Relaxed structures: F-43m ZnTe(111)A on R-3m Bi2Te3(0001)

4 cells of ZnTe(111)A on 4 of Bi2Te3(0001), with [1-10] along [1-210]; the film is strained by +2.1% and +2.1% in the plane and −1.1% along its normal. The learned potential PET-MAD placed the film on the substrate, for up to three pairs of terminations. DFT then relaxed up to 6 Å on each side of the interface, with the rest of the substrate held and the rest of the film rigid, and the same atoms of each slab alone.

The interface (24 Bi, 64 Te and 28 Zn atoms), relaxed in r2SCAN+rVV10:
116
Lattice="8.7864 0 0 -4.3932 7.6092 0 0 0 67.2" pbc="T T F"
Te 0.007 0.005 6.693
Te 4.4 0.005 6.693
Te -2.189 3.81 6.693
Te 2.204 3.81 6.693
Bi 2.203 1.273 8.4
Bi 6.597 1.273 8.4
Bi 0.007 5.078 8.4
Bi 4.4 5.078 8.4
Te 0.003 2.54 10.464
Te 4.397 2.54 10.464
Te -2.193 6.345 10.464
Te 2.2 6.345 10.464
Bi 0 0 12.501
Bi 4.393 0 12.501
Bi -2.197 3.805 12.501
Bi 2.197 3.805 12.501
Te 2.197 1.268 14.22
Te 6.59 1.268 14.22
Te 0 5.073 14.22
Te 4.393 5.073 14.22
Te 0 2.536 17.232
Te 4.393 2.536 17.232
Te -2.197 6.341 17.232
Te 2.197 6.341 17.232
Bi 0 0 18.951
Bi 4.393 0 18.951
Bi -2.197 3.805 18.951
Bi 2.197 3.805 18.951
Te 2.197 1.268 20.99
Te 6.59 1.268 20.99
Te 0 5.073 20.99
Te 4.393 5.073 20.99
Bi 0 2.536 23.028
Bi 4.393 2.536 23.028
Bi -2.197 6.341 23.028
Bi 2.197 6.341 23.028
Te 0 0 24.747
Te 4.393 0 24.747
Te -2.197 3.805 24.747
Te 2.197 3.805 24.747
Te 2.197 1.268 27.759
Te 6.59 1.268 27.759
Te 0 5.073 27.759
Te 4.393 5.073 27.759
Bi 0 2.536 29.479
Bi 4.393 2.536 29.479
Bi -2.197 6.341 29.479
Bi 2.197 6.341 29.479
Te 4.391 0 31.524
Te -2.198 3.806 31.524
Te 2.194 3.806 31.526
Te -4.393 7.608 31.508
Bi 2.229 1.289 33.568
Bi 6.549 1.288 33.567
Bi 4.388 5.028 33.569
Bi -0.005 5.072 33.552
Te -0.005 2.538 35.256
Te 4.39 2.534 35.332
Te -2.202 6.342 35.257
Te 2.191 6.341 35.256
Zn 0.01 2.706 38.21
Zn -2.06 6.271 38.208
Zn 2.063 6.261 38.21
Te 0.004 0.007 38.535
Te 4.396 0.178 38.488
Te 2.371 3.713 38.486
Te 6.444 3.726 38.489
Zn 4.404 0.003 41.131
Zn -2.183 3.812 41.131
Zn 2.209 3.809 41.128
Zn 0.01 0.006 41.205
Te 2.214 1.275 41.992
Te 6.596 1.277 41.992
Te 0.016 5.076 41.977
Te 4.407 5.072 41.992
Zn 2.204 1.277 44.629
Zn 6.597 1.277 44.629
Zn 0.007 5.082 44.629
Zn 4.4 5.082 44.629
Te 0.006 2.544 45.464
Te 4.399 2.544 45.464
Te -2.191 6.349 45.464
Te 2.202 6.349 45.464
Zn 0.007 2.545 48.105
Zn 4.4 2.545 48.105
Zn -2.189 6.35 48.105
Zn 2.204 6.35 48.105
Te 0.006 0.008 48.941
Te 4.399 0.008 48.941
Te -2.191 3.812 48.941
Te 2.202 3.812 48.941
Zn 0.007 0.009 51.582
Zn 4.4 0.009 51.582
Zn -2.189 3.813 51.582
Zn 2.204 3.813 51.582
Te 2.202 1.276 52.418
Te 6.596 1.276 52.418
Te 0.006 5.081 52.418
Te 4.399 5.081 52.418
Zn 2.204 1.277 55.059
Zn 6.597 1.277 55.059
Zn 0.007 5.082 55.059
Zn 4.4 5.082 55.059
Te 2.203 6.349 55.601
Te 0.004 2.547 55.967
Te 4.399 2.545 55.964
Te -2.191 6.349 55.966
Zn 2.181 6.36 58.086
Zn -0.147 2.643 58.662
Zn 4.534 2.634 58.659
Zn -2.204 6.196 58.664
Te 2.194 3.919 59.42
Te 0.082 7.575 59.421
Te 4.302 7.582 59.416
Te -2.204 3.822 59.732
Zn 2.201 6.353 60.509

The strained slab of F-43m ZnTe(111)A alone (28 Te and 28 Zn atoms), relaxed in r2SCAN+rVV10:
56
Lattice="8.7864 0 0 -4.3932 7.6092 0 0 0 35.84" pbc="T T F"
Te 0.015 0.01 6.949
Te 4.409 0.184 6.91
Zn 0.026 2.729 6.892
Te 2.393 3.71 6.909
Te 6.453 3.726 6.91
Zn -2.033 6.264 6.892
Zn 2.06 6.251 6.892
Zn 0.02 0.008 9.634
Zn 4.413 0.014 9.562
Zn -2.183 3.808 9.562
Zn 2.226 3.806 9.561
Te 2.223 1.274 10.442
Te 6.608 1.276 10.441
Te 0.025 5.077 10.424
Te 4.416 5.075 10.442
Zn 2.217 1.272 13.075
Zn 6.61 1.272 13.075
Zn 0.021 5.077 13.075
Zn 4.414 5.077 13.075
Te 0.019 2.54 13.911
Te 4.413 2.54 13.911
Te -2.177 6.344 13.911
Te 2.216 6.344 13.911
Zn 0.021 2.541 16.552
Zn 4.414 2.541 16.552
Zn -2.176 6.345 16.552
Zn 2.217 6.345 16.552
Te 0.019 0.003 17.387
Te 4.413 0.003 17.387
Te -2.177 3.808 17.387
Te 2.216 3.808 17.387
Zn 0.021 0.004 20.028
Zn 4.414 0.004 20.028
Zn -2.176 3.809 20.028
Zn 2.217 3.809 20.028
Te 2.216 1.271 20.864
Te 6.609 1.271 20.864
Te 0.019 5.076 20.864
Te 4.413 5.076 20.864
Zn 2.217 1.272 23.505
Zn 6.61 1.272 23.505
Zn 0.021 5.077 23.505
Zn 4.414 5.077 23.505
Te 2.217 6.345 24.047
Te 0.017 2.542 24.413
Te 4.413 2.541 24.41
Te -2.178 6.344 24.413
Zn 2.195 6.356 26.532
Zn -0.133 2.638 27.108
Zn 4.548 2.63 27.105
Zn -2.19 6.191 27.11
Te 2.208 3.914 27.866
Te 0.095 7.57 27.868
Te 4.316 7.577 27.862
Te -2.191 3.818 28.178
Zn 2.215 6.348 28.956

The interface (24 Bi, 64 Te and 28 Zn atoms), relaxed in r2SCAN+rVV10:
116
Lattice="8.7864 0 0 -4.3932 7.6092 0 0 0 69.12" pbc="T T F"
Te 0.007 0.005 7.321
Te 4.4 0.005 7.321
Te -2.189 3.81 7.321
Te 2.204 3.81 7.321
Bi 2.203 1.273 9.028
Bi 6.597 1.273 9.028
Bi 0.007 5.078 9.028
Bi 4.4 5.078 9.028
Te 0.003 2.54 11.092
Te 4.397 2.54 11.092
Te -2.193 6.345 11.092
Te 2.2 6.345 11.092
Bi 0 0 13.128
Bi 4.393 0 13.128
Bi -2.197 3.805 13.128
Bi 2.197 3.805 13.128
Te 2.197 1.268 14.847
Te 6.59 1.268 14.847
Te 0 5.073 14.847
Te 4.393 5.073 14.847
Te 0 2.536 17.86
Te 4.393 2.536 17.86
Te -2.197 6.341 17.86
Te 2.197 6.341 17.86
Bi 0 0 19.579
Bi 4.393 0 19.579
Bi -2.197 3.805 19.579
Bi 2.197 3.805 19.579
Te 2.197 1.268 21.617
Te 6.59 1.268 21.617
Te 0 5.073 21.617
Te 4.393 5.073 21.617
Bi 0 2.536 23.656
Bi 4.393 2.536 23.656
Bi -2.197 6.341 23.656
Bi 2.197 6.341 23.656
Te 0 0 25.375
Te 4.393 0 25.375
Te -2.197 3.805 25.375
Te 2.197 3.805 25.375
Te 2.197 1.268 28.387
Te 6.59 1.268 28.387
Te 0 5.073 28.387
Te 4.393 5.073 28.387
Bi 0 2.536 30.106
Bi 4.393 2.536 30.106
Bi -2.197 6.341 30.106
Bi 2.197 6.341 30.106
Te -2.2 3.842 32.135
Te -4.371 7.591 32.126
Te -0.041 7.585 32.13
Te 2.187 3.808 32.19
Bi 6.574 1.264 34.117
Bi 2.188 1.25 34.199
Bi -0.017 5.077 34.212
Bi 4.398 5.079 34.206
Te -0.085 2.489 35.864
Te 4.447 2.497 35.87
Te 2.189 6.419 35.876
Te -2.207 6.344 35.961
Te 2.166 3.77 38.174
Zn 2.155 1.49 39.756
Zn 0.191 4.894 39.755
Zn 4.128 4.899 39.765
Te -2.233 6.292 40.303
Zn 6.54 1.222 40.729
Te -0.058 2.477 40.905
Te 4.359 2.484 40.926
Te 2.157 6.311 40.916
Zn -2.247 6.287 43.133
Zn -0.063 2.473 43.523
Zn 4.36 2.473 43.537
Zn 2.148 6.304 43.53
Te 2.15 3.749 44.27
Te 6.543 3.749 44.27
Te -0.047 7.554 44.27
Te 4.347 7.554 44.27
Zn 2.151 3.75 46.911
Zn 6.545 3.75 46.911
Zn -0.045 7.555 46.911
Zn 4.348 7.555 46.911
Te 2.15 1.213 47.747
Te 6.543 1.213 47.747
Te -0.047 5.018 47.747
Te 4.347 5.018 47.747
Zn 2.151 1.214 50.388
Zn 6.545 1.214 50.388
Zn -0.045 5.019 50.388
Zn 4.348 5.019 50.388
Te -0.047 2.481 51.224
Te 4.347 2.481 51.224
Te -2.243 6.286 51.224
Te 2.15 6.286 51.224
Zn -0.045 2.482 53.864
Zn 4.348 2.482 53.864
Zn -2.242 6.287 53.864
Zn 2.151 6.287 53.864
Te 2.15 3.749 54.7
Te 6.543 3.749 54.7
Te -0.047 7.554 54.7
Te 4.347 7.554 54.7
Zn 2.145 3.739 57.344
Zn 6.537 3.76 57.332
Zn -0.073 7.576 57.344
Zn 4.359 7.573 57.343
Te 2.14 1.223 58.148
Te 6.537 1.208 58.181
Te -0.043 5.035 58.18
Te 4.327 5.035 58.186
Zn 6.53 1.831 60.73
Zn -0.583 4.733 60.734
Zn 4.862 4.731 60.741
Zn 2.139 1.235 60.779
Te -0.022 2.474 61.847
Te -2.256 6.352 61.845
Te 4.297 2.474 61.851

The strained slab of F-43m ZnTe(111)A alone (28 Te and 28 Zn atoms), relaxed in r2SCAN+rVV10:
56
Lattice="8.7864 0 0 -4.3932 7.6092 0 0 0 38.4" pbc="T T F"
Te 2.146 3.74 7.293
Zn 2.144 1.527 8.959
Zn 0.232 4.848 8.957
Zn 4.059 4.85 8.96
Te -2.24 6.273 9.509
Zn 6.532 1.211 9.976
Te -0.062 2.464 10.142
Te 2.147 6.295 10.143
Te 4.346 2.471 10.153
Zn -2.254 6.281 12.333
Zn -0.069 2.467 12.76
Zn 4.353 2.467 12.768
Zn 2.142 6.296 12.76
Te 2.143 3.743 13.49
Te 6.537 3.743 13.49
Te -0.053 7.547 13.49
Te 4.34 7.547 13.49
Zn 2.145 3.744 16.13
Zn 6.538 3.744 16.13
Zn -0.052 7.548 16.13
Zn 4.341 7.548 16.13
Te 2.143 1.206 16.966
Te 6.537 1.206 16.966
Te -0.053 5.011 16.966
Te 4.34 5.011 16.966
Zn 2.145 1.207 19.607
Zn 6.538 1.207 19.607
Zn -0.052 5.012 19.607
Zn 4.341 5.012 19.607
Te -0.053 2.474 20.443
Te 4.34 2.474 20.443
Te -2.25 6.279 20.443
Te 2.143 6.279 20.443
Zn -0.052 2.475 23.084
Zn 4.341 2.475 23.084
Zn -2.248 6.28 23.084
Zn 2.145 6.28 23.084
Te 2.143 3.743 23.92
Te 6.537 3.743 23.92
Te -0.053 7.547 23.92
Te 4.34 7.547 23.92
Zn 2.138 3.732 26.563
Zn 6.53 3.753 26.551
Zn -0.08 7.569 26.563
Zn 4.352 7.566 26.563
Te 2.134 1.217 27.367
Te 6.53 1.201 27.4
Te -0.05 5.028 27.4
Te 4.32 5.028 27.405
Zn 6.523 1.824 29.95
Zn 2.132 1.228 29.999
Zn -0.59 4.726 29.953
Zn 4.855 4.724 29.96
Te -0.028 2.467 31.066
Te 4.29 2.468 31.07
Te -2.263 6.345 31.064
